Relaxed point defects in CuPS (Pbcn)

Each is one defect in a periodic cell, named by the atoms that it adds and removes. Nearby atoms may have rearranged, and its site needn't be the most stable one. Unless it was free, the lattice is the bulk crystal's, which may come from another functional.

One P vacancy (Cu32P31S32, charge +1), loosely relaxed in r2SCAN:
95
Lattice="0 12.5061 0 -11.1371 6.2531 0 0 6.2531 11.9214" pbc="T T T"
S -1.741 4.37 0.163
S -3.75 7.501 0.167
S -1.766 10.648 0.226
S -3.82 13.757 0.17
P -0.078 1.083 0.341
P -5.478 4.196 0.344
P -5.48 10.448 0.347
Cu -7.375 7.232 0.54
Cu -9.394 10.405 0.533
Cu -7.535 13.582 0.46
Cu -9.347 16.465 0.468
Cu -1.747 4.088 2.427
Cu -3.741 7.216 2.468
Cu -1.751 10.268 2.493
Cu -3.772 13.439 2.46
P -5.646 10.443 2.628
P -10.997 13.56 2.625
P -5.638 16.688 2.624
P -11.038 19.83 2.624
S -7.367 7.512 2.812
S -9.334 10.642 2.825
S -7.385 13.794 2.796
S -9.342 16.879 2.776
S -3.748 5.003 3.141
S -3.744 11.24 3.144
S -1.782 14.392 3.138
S -1.725 8.091 3.191
P -0.067 5.242 3.338
P -5.471 8.328 3.327
P -0.068 11.442 3.33
P -5.482 14.564 3.312
Cu -9.36 8.445 3.519
Cu -7.341 11.592 3.467
Cu -7.346 17.812 3.482
Cu -9.356 14.732 3.593
Cu -3.79 5.285 5.414
Cu -3.8 11.547 5.415
Cu -1.748 14.678 5.422
Cu -1.788 8.474 5.482
P -5.647 8.31 5.611
P -11.061 11.426 5.626
P -5.644 14.565 5.595
P -11.031 17.685 5.62
S -7.361 11.238 5.769
S -9.324 14.343 5.81
S -7.366 17.495 5.781
S -9.317 20.625 5.786
S -1.803 4.371 6.146
S -3.768 7.504 6.135
S -1.796 10.656 6.141
S -3.761 13.769 6.114
P -0.083 7.29 6.308
P -5.487 10.435 6.311
P -0.059 13.55 6.307
P -5.487 16.689 6.3
Cu -9.346 10.317 6.495
Cu -7.32 13.443 6.504
Cu -9.344 16.54 6.493
Cu -7.334 19.712 6.506
Cu -3.789 7.182 8.433
Cu -1.76 10.313 8.401
Cu -3.813 13.417 8.395
Cu -1.762 16.539 8.434
P -5.665 10.426 8.595
P -11.054 13.563 8.596
P -5.653 16.682 8.591
P -11.019 19.783 8.592
S -9.335 10.618 8.766
S -7.375 13.747 8.772
S -9.315 16.866 8.766
S -7.385 20.017 8.773
S -1.798 8.118 9.119
S -3.764 11.227 9.097
S -1.784 14.311 9.052
S -3.753 17.484 9.106
P -0.077 5.173 9.294
P -5.494 8.31 9.294
P -0.058 11.41 9.327
P -5.482 14.566 9.29
Cu -7.359 11.552 9.482
Cu -9.359 14.679 9.481
Cu -7.337 17.816 9.471
Cu -9.375 20.955 9.58
Cu -2.088 14.965 11.144
Cu -1.825 8.405 11.393
Cu -3.735 11.508 11.381
Cu -3.767 17.778 11.386
P -11.064 17.837 11.545
P -5.651 14.552 11.58
P -5.709 20.821 11.575
P -11.015 23.958 11.568
S -7.369 11.257 11.768
S -9.353 14.455 11.754
S -7.349 17.525 11.757
S -9.566 20.569 11.756

One P vacancy (Cu32P31S32, charge -1), loosely relaxed in r2SCAN:
95
Lattice="0 12.5061 0 -11.1371 6.2531 0 0 6.2531 11.9214" pbc="T T T"
S -1.726 4.422 0.184
S -3.753 7.499 0.168
S -1.754 10.644 0.229
S -3.769 13.773 0.155
P -0.057 1.079 0.349
P -5.478 4.186 0.339
P -5.474 10.449 0.342
Cu -7.479 13.568 0.442
Cu -7.367 7.233 0.528
Cu -9.399 10.461 0.539
Cu -9.364 16.47 0.458
Cu -1.747 4.071 2.434
Cu -3.764 7.201 2.481
Cu -1.763 10.278 2.504
Cu -3.787 13.435 2.451
P -11.087 13.452 2.487
P -5.667 10.429 2.625
P -5.661 16.676 2.618
P -11.041 19.804 2.629
S -7.387 7.498 2.815
S -9.364 10.618 2.846
S -7.407 13.771 2.78
S -9.375 16.814 2.783
S -3.766 4.979 3.143
S -3.762 11.231 3.144
S -1.789 14.37 3.139
S -1.77 8.093 3.159
P -5.484 8.311 3.318
P -0.077 11.427 3.338
P -5.504 14.551 3.297
P -0.093 5.226 3.391
Cu -9.374 8.424 3.521
Cu -7.369 11.571 3.461
Cu -9.44 14.609 3.52
Cu -7.39 17.779 3.457
Cu -3.793 5.28 5.419
Cu -1.776 8.429 5.436
Cu -3.788 11.527 5.418
Cu -1.754 14.667 5.421
P -5.644 8.306 5.606
P -11.057 11.416 5.649
P -5.656 14.558 5.59
P -11.036 17.685 5.624
S -7.358 11.238 5.776
S -9.348 14.34 5.786
S -7.37 17.473 5.774
S -9.315 20.61 5.794
S -3.77 7.505 6.139
S -3.774 13.76 6.105
S -1.816 4.365 6.163
S -1.791 10.638 6.15
P -0.1 7.289 6.323
P -5.486 10.432 6.305
P -0.067 13.551 6.312
P -5.488 16.681 6.293
Cu -9.345 10.32 6.501
Cu -7.346 13.459 6.498
Cu -9.358 16.546 6.507
Cu -7.324 19.695 6.485
Cu -3.755 7.209 8.446
Cu -1.736 10.363 8.431
Cu -3.805 13.43 8.398
Cu -1.757 16.562 8.448
P -5.65 10.428 8.593
P -11.043 13.567 8.602
P -5.647 16.686 8.589
P -10.992 19.819 8.592
S -7.349 20.019 8.747
S -9.321 10.645 8.773
S -7.375 13.769 8.777
S -9.344 16.905 8.792
S -1.772 8.151 9.131
S -3.76 11.242 9.11
S -1.775 14.328 9.051
S -3.751 17.504 9.11
P -0.07 5.19 9.303
P -5.472 8.321 9.294
P -5.476 14.576 9.293
P -0.065 11.493 9.398
Cu -7.333 11.566 9.476
Cu -9.365 14.702 9.481
Cu -7.337 17.817 9.451
Cu -9.333 20.968 9.54
Cu -2.085 14.963 11.15
Cu -1.762 8.451 11.42
Cu -3.734 11.497 11.406
Cu -3.749 17.78 11.398
P -5.64 14.556 11.585
P -11.035 18.011 11.647
P -5.673 20.809 11.574
P -11.003 23.962 11.569
S -7.339 17.524 11.749
S -9.485 20.554 11.697
S -7.363 11.249 11.765
S -9.337 14.472 11.766

One P vacancy (Cu32P31S32, charge -3), loosely relaxed in r2SCAN:
95
Lattice="0 12.5061 0 -11.1371 6.2531 0 0 6.2531 11.9214" pbc="T T T"
S -1.794 4.314 0.165
S -3.743 7.489 0.176
S -1.74 10.575 0.213
S -3.752 13.758 0.152
P -0.072 1.05 0.333
P -5.484 4.19 0.34
P -5.5 10.451 0.34
Cu -7.385 7.256 0.509
Cu -9.558 10.598 0.46
Cu -7.423 13.576 0.473
Cu -9.346 16.464 0.496
Cu -1.758 4.108 2.445
Cu -3.791 13.462 2.447
Cu -3.751 7.221 2.496
Cu -1.768 10.293 2.504
P -11.088 13.514 2.479
P -5.674 10.441 2.623
P -5.673 16.68 2.624
P -11.051 19.81 2.619
S -7.387 7.517 2.808
S -9.4 10.65 2.794
S -7.42 13.78 2.793
S -9.36 16.856 2.806
S -3.775 4.993 3.145
S -3.77 11.254 3.138
S -1.794 14.38 3.138
S -1.792 8.124 3.227
P -5.479 8.325 3.309
P -0.084 11.443 3.33
P -5.509 14.565 3.307
P -0.112 5.29 3.36
Cu -7.395 11.566 3.445
Cu -9.383 8.456 3.489
Cu -9.448 14.619 3.51
Cu -7.382 17.812 3.459
Cu -3.79 5.28 5.42
Cu -3.797 11.526 5.418
Cu -1.753 14.665 5.421
Cu -1.756 8.415 5.485
P -5.644 8.311 5.598
P -11.046 11.429 5.63
P -5.645 14.565 5.596
P -11.045 17.692 5.606
S -7.361 11.237 5.774
S -9.332 14.349 5.8
S -7.356 17.476 5.774
S -9.323 20.616 5.771
S -3.777 7.505 6.15
S -1.798 10.643 6.145
S -3.768 13.757 6.118
S -1.807 4.37 6.153
P -0.071 7.282 6.341
P -5.488 10.43 6.312
P -0.071 13.541 6.31
P -5.478 16.684 6.311
Cu -9.35 10.322 6.503
Cu -7.331 13.463 6.503
Cu -9.365 16.568 6.486
Cu -7.329 19.706 6.467
Cu -1.745 10.34 8.432
Cu -3.76 13.428 8.421
Cu -1.747 16.569 8.433
Cu -3.756 7.178 8.453
P -5.64 10.417 8.604
P -11.025 13.538 8.615
P -5.646 16.673 8.607
P -10.976 19.783 8.58
S -7.334 19.998 8.735
S -9.315 10.635 8.776
S -7.356 13.749 8.788
S -9.326 16.878 8.75
S -1.769 8.113 9.108
S -3.748 11.234 9.126
S -1.743 14.341 9.052
S -3.745 17.483 9.13
P -0.06 5.176 9.321
P -5.461 8.307 9.299
P -5.454 14.56 9.299
P -0.074 11.446 9.382
Cu -7.326 11.542 9.488
Cu -9.357 14.692 9.486
Cu -7.345 17.796 9.462
Cu -9.315 20.92 9.51
Cu -1.926 14.797 11.222
Cu -1.749 8.413 11.386
Cu -3.75 11.485 11.432
Cu -3.744 17.761 11.425
P -0.099 11.901 11.544
P -5.629 14.551 11.59
P -5.657 20.794 11.58
P -10.983 23.923 11.597
S -9.398 20.597 11.71
S -7.366 11.264 11.781
S -9.37 14.509 11.779
S -7.385 17.508 11.756

One P vacancy (Cu32P31S32, charge -2, atomic moments summing to 0.7 μB), loosely relaxed in r2SCAN:
95
Lattice="0 12.5061 0 -11.1371 6.2531 0 0 6.2531 11.9214" pbc="T T T"
S -1.758 4.374 0.175
S -3.755 7.505 0.163
S -1.753 10.643 0.233
S -3.758 13.769 0.152
P -0.059 1.069 0.343
P -5.48 4.193 0.34
P -5.491 10.452 0.34
Cu -7.372 7.24 0.524
Cu -9.464 10.504 0.496
Cu -7.441 13.58 0.459
Cu -9.36 16.467 0.465
Cu -1.756 4.081 2.441
Cu -3.786 13.443 2.448
Cu -3.758 7.21 2.48
Cu -1.763 10.281 2.513
P -11.088 13.47 2.479
P -5.671 10.431 2.623
P -5.665 16.676 2.621
P -11.043 19.803 2.627
S -7.389 7.503 2.816
S -9.383 10.627 2.818
S -7.41 13.772 2.788
S -9.367 16.828 2.791
S -3.77 4.987 3.145
S -3.766 11.237 3.141
S -1.79 14.369 3.141
S -1.78 8.1 3.186
P -5.482 8.315 3.313
P -0.076 11.433 3.338
P -5.503 14.555 3.301
P -0.105 5.246 3.378
Cu -9.379 8.436 3.514
Cu -7.384 11.564 3.452
Cu -9.447 14.605 3.513
Cu -7.387 17.787 3.459
Cu -3.789 5.276 5.42
Cu -3.789 11.522 5.419
Cu -1.751 14.665 5.424
Cu -1.759 8.419 5.451
P -5.64 8.306 5.602
P -11.049 11.42 5.641
P -5.651 14.559 5.593
P -11.038 17.685 5.619
S -7.36 11.237 5.774
S -9.341 14.344 5.791
S -7.365 17.473 5.775
S -9.318 20.608 5.791
S -3.768 7.504 6.139
S -3.771 13.756 6.109
S -1.809 4.366 6.165
S -1.791 10.634 6.152
P -0.084 7.284 6.332
P -5.487 10.43 6.307
P -0.069 13.541 6.318
P -5.485 16.681 6.299
Cu -9.346 10.316 6.503
Cu -7.339 13.46 6.498
Cu -9.361 16.553 6.504
Cu -7.322 19.698 6.479
Cu -3.754 7.197 8.443
Cu -1.739 10.356 8.438
Cu -3.796 13.427 8.406
Cu -1.75 16.563 8.454
P -5.648 10.424 8.597
P -11.037 13.552 8.608
P -5.651 16.683 8.594
P -10.983 19.807 8.595
S -7.338 20.013 8.742
S -9.315 10.642 8.775
S -7.368 13.763 8.779
S -9.333 16.893 8.776
S -1.772 8.134 9.12
S -3.758 11.238 9.119
S -1.769 14.327 9.051
S -3.751 17.495 9.115
P -0.06 5.186 9.314
P -5.462 8.317 9.295
P -5.47 14.573 9.295
P -0.066 11.473 9.391
Cu -7.329 11.561 9.482
Cu -9.363 14.697 9.481
Cu -7.341 17.812 9.457
Cu -9.319 20.95 9.528
Cu -2.075 14.964 11.15
Cu -1.75 8.437 11.405
Cu -3.74 11.5 11.421
Cu -3.759 17.776 11.403
P -5.643 14.559 11.586
P -11.112 18.055 11.601
P -5.659 20.81 11.575
P -10.993 23.953 11.584
S -9.437 20.573 11.705
S -7.365 11.257 11.773
S -9.345 14.482 11.77
S -7.363 17.523 11.754

One interstitial Cu atom (Cu33P32S32, charge +1), relaxed in r2SCAN:
97
Lattice="0 12.5061 0 -11.1371 6.2531 0 0 6.2531 11.9214" pbc="T T T"
S -1.792 4.386 0.193
S -3.745 7.528 0.181
S -1.781 10.693 0.177
S -3.771 13.803 0.157
P -0.015 1.07 0.295
P -5.473 4.204 0.348
P -0.065 7.313 0.355
P -5.48 10.449 0.37
Cu -7.32 7.221 0.544
Cu -9.342 10.338 0.548
Cu -7.323 13.474 0.541
Cu -9.32 16.576 0.538
Cu -1.752 10.314 2.448
Cu -3.819 13.412 2.438
Cu -1.76 4.09 2.479
Cu -3.776 7.187 2.478
P -5.663 10.423 2.641
P -11.041 13.56 2.638
P -5.645 16.686 2.629
P -10.985 19.781 2.554
S -7.375 7.512 2.818
S -9.326 10.643 2.828
S -7.36 13.759 2.814
S -9.309 16.871 2.818
S -1.76 14.332 2.945
S -1.787 8.116 3.149
S -3.758 11.224 3.146
S -3.751 4.984 3.16
P -5.48 8.318 3.331
P -0.055 11.432 3.312
P -5.473 14.581 3.33
P -0.073 5.194 3.352
Cu -9.369 8.44 3.492
Cu -7.34 11.568 3.507
Cu -9.352 14.675 3.51
Cu -7.334 17.82 3.495
Cu -2.045 13.575 4.939
Cu -3.837 5.353 5.404
Cu -1.772 8.426 5.423
Cu -3.758 11.529 5.413
P -5.677 8.34 5.612
P -11.033 11.491 5.63
P -5.718 14.619 5.605
P -11.033 17.699 5.608
S -7.366 11.27 5.799
S -9.325 14.419 5.79
S -7.36 17.536 5.792
S -9.393 20.66 5.772
S -3.794 7.555 6.138
S -1.784 10.632 6.141
S -1.825 4.627 6.233
S -3.878 13.749 6.244
P -0.061 7.346 6.305
P -5.493 10.459 6.307
P -5.49 16.729 6.316
P -0.098 13.551 6.352
Cu -9.367 10.351 6.505
Cu -7.365 13.482 6.505
Cu -9.339 16.612 6.503
Cu -7.387 19.762 6.494
Cu -1.906 14.981 6.807
Cu -3.777 7.226 8.425
Cu -1.751 10.315 8.421
P -5.647 10.445 8.59
Cu -3.782 13.413 8.576
P -11.02 13.588 8.585
P -5.653 16.697 8.603
Cu -1.787 16.712 8.555
P -11 19.784 8.641
S -9.309 10.638 8.782
S -7.354 13.772 8.773
S -9.319 16.915 8.781
S -7.363 20.021 8.77
S -1.776 8.116 9.106
S -3.74 11.214 9.128
S -1.762 14.376 9.139
S -3.789 17.547 9.159
P -0.025 5.23 9.328
P -5.479 8.342 9.285
P -0.072 11.429 9.326
P -5.481 14.599 9.326
Cu -9.332 14.711 9.446
Cu -7.327 11.578 9.462
Cu -7.337 17.829 9.478
Cu -9.336 20.943 9.488
Cu -1.741 8.432 11.382
Cu -3.769 11.559 11.401
Cu -3.798 17.833 11.435
Cu -1.753 14.737 11.469
P -5.63 14.58 11.599
P -11.042 17.694 11.601
P -5.649 20.846 11.564
P -11.001 23.958 11.583
S -9.277 14.399 11.718
S -7.345 11.263 11.754
S -7.35 17.508 11.763
S -9.313 20.622 11.76

One interstitial Cu atom (Cu33P32S32, charge -1), loosely relaxed in r2SCAN:
97
Lattice="0 12.5061 0 -11.1371 6.2531 0 0 6.2531 11.9214" pbc="T T T"
S -1.809 4.396 0.148
S -3.806 13.78 0.123
S -1.835 10.67 0.15
P -0.106 1.063 0.33
P -5.539 4.218 0.316
P -0.117 7.324 0.322
S -3.783 7.557 0.31
P -5.468 10.407 0.314
Cu -9.355 10.358 0.499
Cu -7.354 13.444 0.47
Cu -9.41 16.551 0.504
Cu -7.43 7.185 0.672
Cu -1.763 4.096 2.429
Cu -1.81 10.387 2.44
Cu -3.821 13.501 2.421
Cu -3.81 7.231 2.587
P -5.666 10.491 2.596
P -11.073 13.601 2.606
P -5.686 16.742 2.57
P -11.08 19.851 2.611
S -7.406 13.8 2.739
S -9.353 10.694 2.786
S -9.379 16.927 2.775
S -7.426 7.599 2.897
S -3.769 5.001 3.087
S -1.826 14.402 3.137
S -1.8 8.177 3.157
S -3.791 11.314 3.163
P -5.527 14.643 3.242
P -0.098 5.239 3.314
P -0.11 11.491 3.315
P -5.517 8.397 3.355
Cu -7.385 17.875 3.398
Cu -9.436 8.507 3.515
Cu -7.363 11.615 3.466
Cu -9.381 14.721 3.461
Cu -3.775 5.43 5.341
Cu -1.751 8.515 5.438
Cu -3.823 11.68 5.447
Cu -1.79 14.748 5.426
P -5.706 14.778 5.502
P -5.652 8.412 5.619
P -11.066 11.5 5.593
P -11.058 17.767 5.592
S -9.343 14.43 5.746
S -7.433 17.634 5.682
S -7.361 11.335 5.767
S -9.362 20.709 5.784
S -1.828 4.463 6.106
S -3.761 7.624 6.116
S -1.825 10.735 6.103
S -3.854 13.935 6.076
P -5.523 16.927 6.21
P -0.079 7.357 6.292
P -5.493 10.524 6.311
P -0.097 13.623 6.301
Cu -7.32 13.59 6.433
Cu -9.361 10.417 6.481
Cu -9.368 16.645 6.452
Cu -7.357 19.811 6.479
Cu -4.746 14.581 8.059
Cu -1.664 10.283 8.318
Cu -3.768 7.244 8.387
P -5.552 16.627 8.368
Cu -1.805 16.582 8.403
P -5.681 10.343 8.566
P -11.027 13.519 8.571
P -11.02 19.803 8.582
S -7.478 13.735 8.703
S -9.315 16.845 8.747
S -9.31 10.58 8.775
S -7.395 19.863 8.764
S -3.74 17.594 9.029
S -1.747 8.086 9.094
Cu -3.455 12.877 9.072
S -1.786 14.339 9.113
P -5.545 8.246 9.231
S -3.71 10.708 9.248
P -0.068 5.137 9.258
P -0.046 11.435 9.265
Cu -7.254 17.635 9.409
Cu -9.324 20.893 9.443
Cu -7.288 11.552 9.47
Cu -9.388 14.654 9.512
P -5.617 13.45 9.758
Cu -3.823 17.8 11.304
Cu -1.792 8.43 11.378
Cu -3.828 11.648 11.417
Cu -1.819 14.708 11.401
P -5.683 20.837 11.522
P -11.06 17.711 11.558
P -11.072 23.95 11.553
P -5.724 14.464 11.664
S -7.343 17.477 11.712
S -9.359 20.614 11.724
S -7.441 11.239 11.778
S -9.346 14.378 11.772

One interstitial Cu atom (Cu33P32S32, charge -3), loosely relaxed in r2SCAN:
97
Lattice="0 12.5061 0 -11.1371 6.2531 0 0 6.2531 11.9214" pbc="T T T"
P -5.445 10.48 -0.001
S -1.771 4.39 0.152
S -1.737 10.603 0.183
S -3.75 13.897 0.171
P -0.054 1.051 0.309
P -5.483 4.195 0.306
P -0.087 7.304 0.314
S -3.686 7.375 0.424
Cu -7.281 7.251 0.491
Cu -9.381 10.298 0.54
Cu -7.346 13.499 0.468
Cu -9.316 16.599 0.478
Cu -1.767 4.051 2.441
Cu -3.773 13.354 2.426
Cu -1.762 10.282 2.453
P -5.691 10.357 2.543
P -11.056 13.526 2.608
P -5.662 16.626 2.582
P -11.049 19.789 2.595
Cu -3.81 7.112 2.673
S -7.407 13.723 2.743
S -7.366 7.487 2.791
S -9.355 10.62 2.83
S -9.339 16.879 2.765
S -3.776 11.167 3.097
S -1.797 14.335 3.112
S -3.768 4.877 3.181
S -1.78 8.089 3.181
P -5.489 14.504 3.197
P -0.097 5.171 3.339
P -0.086 11.424 3.303
P -5.501 8.343 3.379
Cu -9.376 14.676 3.437
Cu -9.359 8.397 3.454
Cu -7.324 11.525 3.474
Cu -7.328 17.782 3.453
Cu -3.833 11.479 5.351
Cu -1.803 14.663 5.416
Cu -3.866 5.218 5.476
Cu -1.821 8.439 5.461
P -5.716 14.561 5.453
P -5.699 8.284 5.636
P -11.101 11.433 5.629
P -11.062 17.689 5.585
S -9.401 14.362 5.712
S -7.388 17.472 5.726
S -9.336 20.611 5.746
S -7.394 11.208 5.757
S -3.827 13.708 5.978
S -3.807 7.473 6.102
S -1.829 10.656 6.11
S -1.845 4.361 6.155
P -0.127 7.304 6.306
P -5.525 10.414 6.289
P -0.086 13.555 6.265
P -5.546 16.543 6.326
Cu -7.399 13.464 6.419
Cu -9.369 16.576 6.429
Cu -9.394 10.32 6.479
Cu -7.384 19.652 6.489
Cu -6.043 15.182 8.065
Cu -3.896 13.471 8.214
Cu -3.817 7.373 8.372
Cu -1.81 10.414 8.403
Cu -1.817 16.544 8.482
P -10.989 19.795 8.539
P -5.7 10.493 8.575
P -11.119 13.602 8.58
S -7.602 13.695 8.66
S -9.327 16.869 8.732
S -9.368 10.627 8.754
S -7.392 20.055 8.75
S -1.844 8.222 9.085
S -3.805 11.334 9.085
S -1.745 14.302 9.061
S -3.605 17.806 9.137
P -0.105 5.2 9.272
P -5.506 8.392 9.256
P -0.056 11.45 9.255
Cu -7.378 11.609 9.408
Cu -9.437 14.677 9.424
Cu -9.362 20.957 9.437
Cu -7.446 17.917 9.51
P -5.453 16.861 9.597
P -4.516 14.923 9.743
Cu -1.734 8.441 11.363
Cu -3.762 11.534 11.384
Cu -1.824 14.622 11.382
P -11.023 17.697 11.548
Cu -3.584 17.987 11.533
P -5.654 20.855 11.528
P -11.017 23.951 11.54
P -5.479 14.52 11.613
S -7.346 11.277 11.707
S -9.311 14.371 11.715
S -9.346 20.648 11.711
S -7.455 17.556 11.842

One interstitial Cu atom (Cu33P32S32, charge -2, atomic moments summing to 0.6 μB), loosely relaxed in r2SCAN:
97
Lattice="0 12.5061 0 -11.1371 6.2531 0 0 6.2531 11.9214" pbc="T T T"
S -3.772 13.762 0.104
S -1.795 4.366 0.156
S -1.823 10.6 0.156
P -0.078 1.029 0.306
P -5.501 4.158 0.302
P -0.098 7.288 0.312
S -3.716 7.352 0.42
P -5.483 10.412 0.435
Cu -7.315 7.195 0.472
Cu -9.401 10.265 0.541
Cu -7.353 13.437 0.456
Cu -9.377 16.563 0.464
Cu -1.77 4.05 2.442
Cu -1.777 10.293 2.436
Cu -3.786 13.384 2.385
P -11.062 13.533 2.6
P -5.67 16.63 2.576
P -11.069 19.781 2.588
Cu -3.81 7.105 2.672
P -5.682 10.414 2.681
S -7.411 13.724 2.73
S -7.384 7.489 2.77
S -9.367 10.613 2.818
S -9.348 16.875 2.75
S -3.762 11.213 3.148
S -1.813 14.335 3.111
S -3.78 4.879 3.183
S -1.787 8.098 3.163
P -5.497 14.512 3.196
P -0.099 5.181 3.336
P -0.087 11.42 3.303
P -5.519 8.306 3.375
Cu -9.382 14.677 3.441
Cu -7.346 17.784 3.448
Cu -9.38 8.393 3.453
Cu -7.38 11.559 3.514
Cu -1.801 8.461 5.429
Cu -3.824 11.523 5.409
P -5.722 14.557 5.449
Cu -1.8 14.647 5.405
Cu -3.861 5.23 5.478
P -5.699 8.304 5.625
P -11.084 11.442 5.616
P -11.053 17.688 5.588
S -9.394 14.378 5.715
S -7.398 17.488 5.726
S -9.335 20.632 5.736
S -7.392 11.23 5.785
S -3.833 13.748 6.029
S -1.825 4.357 6.112
S -3.8 7.505 6.057
S -1.819 10.663 6.114
P -0.126 7.318 6.292
P -5.516 10.435 6.298
P -0.075 13.557 6.258
P -5.558 16.558 6.291
Cu -9.389 10.331 6.492
Cu -7.399 13.487 6.459
Cu -9.362 16.587 6.467
Cu -7.379 19.673 6.481
Cu -5.99 15.217 8.069
Cu -3.776 7.441 8.317
Cu -3.909 13.535 8.295
Cu -1.767 10.439 8.398
Cu -1.74 16.495 8.401
P -10.979 19.802 8.534
P -5.672 10.496 8.581
P -11.102 13.604 8.568
S -7.533 13.741 8.698
S -7.38 20.051 8.746
S -9.337 10.658 8.766
S -9.273 16.883 8.768
S -3.494 17.835 8.953
S -1.81 8.25 9.081
S -3.786 11.357 9.079
S -1.734 14.298 9.064
P -5.491 8.385 9.248
P -0.094 5.194 9.26
P -0.014 11.457 9.261
Cu -7.341 11.631 9.406
Cu -9.421 14.676 9.415
P -5.334 16.982 9.442
Cu -9.352 20.975 9.424
Cu -7.358 17.929 9.593
P -4.491 15.045 9.84
Cu -3.829 17.803 11.314
Cu -1.76 8.416 11.368
Cu -3.793 11.505 11.372
Cu -1.844 14.611 11.385
P -5.658 20.805 11.52
P -11.081 23.924 11.534
P -11.044 17.679 11.554
S -7.371 11.226 11.698
S -9.332 14.337 11.704
P -5.518 14.516 11.662
S -9.349 20.604 11.696
S -7.411 17.437 11.889

One interstitial P atom (Cu32P33S32, charge +1), relaxed in r2SCAN:
97
Lattice="0 12.5061 0 -11.1371 6.2531 0 0 6.2531 11.9214" pbc="T T T"
S -1.811 4.378 0.175
S -3.757 7.511 0.156
S -1.779 10.633 0.173
S -3.755 13.767 0.168
P -0.064 1.056 0.326
P -0.087 7.301 0.345
P -5.459 10.444 0.331
P -5.463 4.171 0.354
Cu -7.322 7.21 0.504
Cu -9.36 10.339 0.521
Cu -7.318 13.442 0.545
Cu -9.374 16.554 0.547
Cu -1.75 4.083 2.45
Cu -3.765 7.2 2.449
Cu -1.751 10.334 2.447
Cu -3.756 13.448 2.455
P -5.629 10.446 2.608
P -11.059 13.57 2.609
P -5.625 16.697 2.629
P -11.037 19.832 2.609
S -7.357 7.532 2.784
S -9.326 10.659 2.8
S -7.364 13.785 2.815
S -9.324 16.931 2.811
S -3.735 5.009 3.138
S -1.793 8.133 3.145
S -3.741 11.253 3.14
S -1.777 14.388 3.139
P -0.071 5.211 3.329
P -5.463 8.339 3.305
P -0.076 11.469 3.323
P -5.456 14.579 3.304
Cu -9.377 14.725 3.435
Cu -9.352 8.452 3.481
Cu -7.33 11.576 3.454
Cu -7.321 17.841 3.477
Cu -3.755 5.347 5.401
Cu -1.766 8.475 5.416
Cu -3.783 11.569 5.406
Cu -1.75 14.722 5.419
P -5.644 8.347 5.588
P -11.031 11.481 5.608
P -5.586 14.622 5.589
P -11.044 17.73 5.603
S -7.358 11.244 5.747
S -9.363 14.438 5.706
S -7.32 17.529 5.781
S -9.324 20.622 5.763
S -1.781 4.423 6.121
S -3.762 7.561 6.109
S -1.796 10.674 6.127
S -3.743 13.788 6.116
P -0.079 7.358 6.281
P -5.468 10.466 6.297
P -0.077 13.583 6.293
P -5.434 16.762 6.306
Cu -7.308 13.449 6.429
Cu -9.369 10.321 6.47
Cu -9.337 16.632 6.479
Cu -7.329 19.748 6.48
P -7.271 14.848 8.331
Cu -3.778 7.275 8.374
Cu -1.816 10.342 8.395
Cu -3.746 13.472 8.407
Cu -1.746 16.601 8.385
P -5.641 10.408 8.585
S -8.154 13.018 8.554
P -11.112 13.622 8.576
P -5.482 16.848 8.617
P -11.074 19.785 8.576
S -9.452 10.397 8.77
S -9.377 16.971 8.771
S -7.37 20.036 8.753
S -1.837 8.159 9.108
S -3.779 11.281 9.103
S -1.78 14.414 9.098
S -3.625 17.648 9.102
P -0.073 5.201 9.295
P -5.472 8.314 9.285
P -0.155 11.454 9.304
P -5.329 14.745 9.3
Cu -9.386 14.784 9.452
Cu -7.289 17.856 9.475
Cu -9.378 20.77 9.545
Cu -7.413 11.21 9.576
Cu -1.757 8.423 11.388
Cu -3.79 11.542 11.377
Cu -1.758 14.683 11.38
Cu -3.752 17.799 11.385
P -5.63 14.572 11.559
P -11.067 17.692 11.576
P -5.635 20.808 11.572
P -11.032 23.946 11.569
S -9.306 14.381 11.737
S -7.348 17.485 11.745
S -7.364 11.213 11.809
S -9.319 20.595 11.79
